Relaxed structures from a DFT study of atomic O adsorbed on bare NiSi(010), in the setting Pnma, whose b is the shortest axis

They can include metastable forms and reference structures, such as a clean host or a free molecule. Learned potentials proposed many of the starting structures, and made any amorphous part.

A slab (Ni40OSi40), relaxed in r2SCAN+rVV10 with the first 32 atoms held:
81
Lattice="10.1792 0 0 0 11.0949 0 0 0 24" pbc="T T F"
Si 4.181 0.468 5
Si 9.271 0.468 5
Si 1.636 2.305 5
Si 6.726 2.305 5
Ni 5.048 3.819 5
Ni 10.138 3.819 5
Ni 2.503 4.502 5
Ni 7.593 4.502 5
Si 4.181 6.016 5
Si 9.271 6.016 5
Si 1.636 7.853 5
Si 6.726 7.853 5
Ni 5.048 9.367 5
Ni 10.138 9.367 5
Ni 2.503 10.049 5
Ni 7.593 10.049 5
Ni 2.586 1.046 6.674
Ni 7.676 1.046 6.674
Ni 0.041 1.728 6.674
Ni 5.131 1.728 6.674
Si 3.453 3.242 6.674
Si 8.543 3.242 6.674
Si 0.908 5.079 6.674
Si 5.998 5.079 6.674
Ni 2.586 6.593 6.674
Ni 7.676 6.593 6.674
Ni 0.041 7.276 6.674
Ni 5.131 7.276 6.674
Si 3.453 8.79 6.674
Si 8.543 8.79 6.674
Si 0.908 10.627 6.674
Si 5.998 10.627 6.674
Si 9.229 0.434 8.295
Si 1.675 2.317 8.338
Ni 5.037 3.797 8.334
Ni 10.133 3.819 8.317
Ni 7.572 4.49 8.331
Si 4.186 5.999 8.341
Si 9.262 5.985 8.305
Si 1.644 7.876 8.321
Si 6.687 7.87 8.317
Ni 10.129 9.369 8.345
Si 4.17 0.488 8.369
Si 6.732 2.285 8.376
Ni 2.493 4.494 8.369
Ni 5.039 9.385 8.358
Ni 2.507 10.058 8.354
Ni 7.567 10.059 8.351
Ni 0.025 1.728 9.831
Ni 7.646 6.596 9.911
Ni 0.039 7.265 9.93
Si 3.466 3.233 10.048
Si 8.562 3.271 10.021
Si 0.867 5.121 9.998
Si 5.971 5.068 10.009
Ni 2.573 6.58 9.976
Ni 5.13 7.228 10.04
Si 3.484 8.756 10.021
Si 8.526 8.753 9.982
Si 0.917 10.642 10.007
Ni 2.551 1.099 10.108
Ni 7.724 1.098 10.128
Ni 5.135 1.715 10.053
Si 6.056 10.646 10.061
Ni 7.554 4.583 11.53
Ni 5.084 9.32 11.541
Ni 10.109 9.301 11.49
Ni 2.469 10.002 11.522
Si 4.199 0.307 11.6
Ni 4.988 3.837 11.588
Ni 10.013 4.025 11.57
Ni 2.367 4.415 11.554
Si 4.101 5.907 11.633
Si 1.674 7.885 11.623
Ni 7.653 10.044 11.564
Si 9.452 0.4 11.694
Si 1.304 2.295 11.7
Si 6.752 2.467 11.656
Si 9.185 6.184 11.684
Si 6.861 7.891 11.663
O 0.248 1.382 12.687

A slab (Ni40OSi40), relaxed in rev-vdW-DF2 with the first 32 atoms held:
81
Lattice="10.2708 0 0 0 11.1947 0 0 0 24.216" pbc="T T F"
Si 4.219 0.472 5.045
Si 9.354 0.472 5.045
Si 1.651 2.326 5.045
Si 6.787 2.326 5.045
Ni 5.093 3.853 5.045
Ni 10.229 3.853 5.045
Ni 2.526 4.543 5.045
Ni 7.661 4.543 5.045
Si 4.219 6.07 5.045
Si 9.354 6.07 5.045
Si 1.651 7.924 5.045
Si 6.787 7.924 5.045
Ni 5.093 9.451 5.045
Ni 10.229 9.451 5.045
Ni 2.526 10.139 5.045
Ni 7.661 10.139 5.045
Ni 2.609 1.055 6.734
Ni 7.745 1.055 6.734
Ni 0.041 1.744 6.734
Ni 5.177 1.744 6.734
Si 3.484 3.271 6.734
Si 8.62 3.271 6.734
Si 0.916 5.125 6.734
Si 6.052 5.125 6.734
Ni 2.609 6.652 6.734
Ni 7.745 6.652 6.734
Ni 0.041 7.341 6.734
Ni 5.177 7.341 6.734
Si 3.484 8.869 6.734
Si 8.62 8.869 6.734
Si 0.916 10.723 6.734
Si 6.052 10.723 6.734
Si 9.297 0.438 8.366
Si 4.191 0.495 8.44
Si 1.678 2.338 8.408
Si 6.782 2.305 8.446
Ni 5.08 3.835 8.402
Ni 10.221 3.857 8.388
Ni 2.512 4.535 8.439
Ni 7.638 4.528 8.404
Si 9.331 6.046 8.384
Si 4.21 6.058 8.414
Si 1.643 7.94 8.397
Si 6.733 7.933 8.395
Ni 5.08 9.472 8.429
Ni 10.215 9.456 8.42
Ni 2.526 10.145 8.423
Ni 7.629 10.143 8.424
Ni 0.021 1.74 9.905
Ni 7.708 6.657 10.005
Ni 0.034 7.324 10.027
Ni 5.178 1.728 10.128
Si 3.509 3.271 10.123
Si 8.645 3.303 10.105
Si 6.031 5.109 10.094
Si 0.884 5.162 10.081
Ni 2.593 6.644 10.067
Ni 5.168 7.287 10.129
Si 3.52 8.84 10.103
Si 8.606 8.832 10.071
Si 0.936 10.739 10.089
Si 6.112 10.742 10.142
Ni 2.572 1.12 10.195
Ni 7.788 1.115 10.212
Ni 7.618 4.607 11.633
Ni 5.12 9.418 11.639
Ni 10.202 9.395 11.583
Ni 2.497 10.097 11.619
Si 4.231 0.331 11.713
Ni 5.03 3.873 11.687
Ni 10.104 4.067 11.673
Ni 2.387 4.444 11.655
Si 4.127 5.961 11.75
Si 1.684 7.965 11.731
Ni 7.713 10.134 11.664
Si 9.517 0.401 11.78
Si 1.306 2.312 11.801
Si 6.797 2.473 11.772
Si 9.254 6.229 11.797
Si 6.894 7.969 11.762
O 0.23 1.39 12.78

A slab (Ni40OSi40), relaxed in vdW-DF2 with the first 32 atoms held:
81
Lattice="10.5823 0 0 0 11.5342 0 0 0 24.9504" pbc="T T F"
Si 4.347 0.486 5.198
Si 9.638 0.486 5.198
Si 1.701 2.396 5.198
Si 6.992 2.396 5.198
Ni 5.248 3.97 5.198
Ni 10.54 3.97 5.198
Ni 2.602 4.68 5.198
Ni 7.894 4.68 5.198
Si 4.347 6.254 5.198
Si 9.638 6.254 5.198
Si 1.701 8.164 5.198
Si 6.992 8.164 5.198
Ni 5.248 9.738 5.198
Ni 10.54 9.738 5.198
Ni 2.602 10.447 5.198
Ni 7.894 10.447 5.198
Ni 2.688 1.087 6.938
Ni 7.98 1.087 6.938
Ni 0.043 1.796 6.938
Ni 5.334 1.796 6.938
Si 3.59 3.37 6.938
Si 8.881 3.37 6.938
Si 0.944 5.28 6.938
Si 6.236 5.28 6.938
Ni 2.688 6.854 6.938
Ni 7.98 6.854 6.938
Ni 0.043 7.564 6.938
Ni 5.334 7.564 6.938
Si 3.59 9.138 6.938
Si 8.881 9.138 6.938
Si 0.944 11.048 6.938
Si 6.236 11.048 6.938
Si 9.563 0.424 8.58
Si 1.722 2.433 8.647
Ni 5.254 3.984 8.643
Ni 10.549 4.007 8.636
Si 9.601 6.225 8.64
Si 1.668 8.181 8.647
Si 6.92 8.179 8.639
Si 4.299 0.482 8.662
Si 6.98 2.402 8.685
Ni 7.887 4.646 8.655
Ni 2.608 4.655 8.688
Si 4.324 6.233 8.662
Ni 5.252 9.784 8.677
Ni 10.543 9.766 8.68
Ni 2.62 10.41 8.673
Ni 7.878 10.412 8.677
Ni 0.009 1.77 10.133
Ni 7.909 6.883 10.311
Ni 5.318 1.746 10.379
Si 3.658 3.355 10.385
Si 8.924 3.367 10.384
Si 0.936 5.345 10.37
Si 6.216 5.292 10.393
Ni 2.654 6.873 10.38
Ni 0.011 7.513 10.355
Ni 5.292 7.468 10.444
Si 3.641 9.073 10.401
Si 8.867 9.057 10.379
Si 0.984 11.126 10.367
Si 6.311 11.109 10.431
Ni 2.633 1.214 10.519
Ni 8.002 1.188 10.52
Ni 10.533 9.732 11.827
Ni 2.464 4.503 11.944
Ni 7.854 4.685 11.908
Ni 5.281 9.752 11.912
Ni 2.593 10.417 11.875
Ni 7.956 10.44 11.945
Si 4.342 0.341 12.039
Ni 5.197 3.991 11.975
Ni 10.417 4.207 11.954
Si 9.778 0.389 12.085
Si 6.971 2.549 12.132
Si 4.197 6.072 12.118
Si 1.71 8.281 12.052
Si 7.06 8.278 12.089
Si 1.253 2.376 12.15
Si 9.464 6.351 12.158
O 0.174 1.401 13.08

A slab (Ni40OSi40), relaxed in RPBE with the first 32 atoms held:
81
Lattice="10.3644 0 0 0 11.2968 0 0 0 24.4368" pbc="T T F"
Si 4.257 0.476 5.091
Si 9.44 0.476 5.091
Si 1.666 2.347 5.091
Si 6.848 2.347 5.091
Ni 5.14 3.889 5.091
Ni 10.322 3.889 5.091
Ni 2.549 4.584 5.091
Ni 7.731 4.584 5.091
Si 4.257 6.125 5.091
Si 9.44 6.125 5.091
Si 1.666 7.996 5.091
Si 6.848 7.996 5.091
Ni 5.14 9.537 5.091
Ni 10.322 9.537 5.091
Ni 2.549 10.232 5.091
Ni 7.731 10.232 5.091
Ni 2.633 1.065 6.795
Ni 7.816 1.065 6.795
Ni 0.042 1.759 6.795
Ni 5.224 1.759 6.795
Si 3.516 3.301 6.795
Si 8.699 3.301 6.795
Si 0.924 5.171 6.795
Si 6.107 5.171 6.795
Ni 2.633 6.713 6.795
Ni 7.816 6.713 6.795
Ni 0.042 7.408 6.795
Ni 5.224 7.408 6.795
Si 3.516 8.95 6.795
Si 8.699 8.95 6.795
Si 0.924 10.82 6.795
Si 6.107 10.82 6.795
Si 9.393 0.438 8.435
Si 9.433 6.083 8.444
Si 4.244 0.503 8.522
Si 6.858 2.326 8.529
Si 1.708 2.359 8.488
Ni 5.128 3.861 8.483
Ni 10.318 3.885 8.465
Ni 2.536 4.572 8.52
Ni 7.709 4.565 8.481
Si 4.264 6.098 8.484
Si 1.676 8.03 8.46
Si 6.807 8.024 8.456
Ni 10.31 9.543 8.493
Ni 5.128 9.563 8.513
Ni 2.553 10.245 8.504
Ni 7.699 10.246 8.501
Ni 0.024 1.751 9.993
Ni 2.618 6.698 10.131
Ni 7.785 6.716 10.056
Ni 0.041 7.398 10.082
Ni 5.227 1.747 10.238
Si 3.528 3.299 10.231
Si 8.737 3.347 10.213
Si 0.876 5.216 10.173
Si 6.08 5.159 10.18
Ni 5.224 7.355 10.205
Si 3.548 8.913 10.197
Si 8.682 8.912 10.154
Si 0.939 10.826 10.19
Si 6.178 10.839 10.249
Ni 2.591 1.127 10.3
Ni 7.868 1.13 10.317
Ni 7.692 4.691 11.736
Ni 5.187 9.473 11.744
Ni 10.295 9.452 11.7
Ni 2.513 10.169 11.734
Si 4.272 0.289 11.78
Si 6.871 2.541 11.842
Ni 5.072 3.924 11.797
Ni 10.188 4.154 11.811
Ni 2.4 4.5 11.766
Si 4.165 6.028 11.828
Si 1.71 8.011 11.816
Ni 7.802 10.219 11.777
Si 9.63 0.401 11.882
Si 1.279 2.347 11.9
Si 9.332 6.359 11.896
Si 7.004 8.02 11.855
O 0.243 1.39 12.915
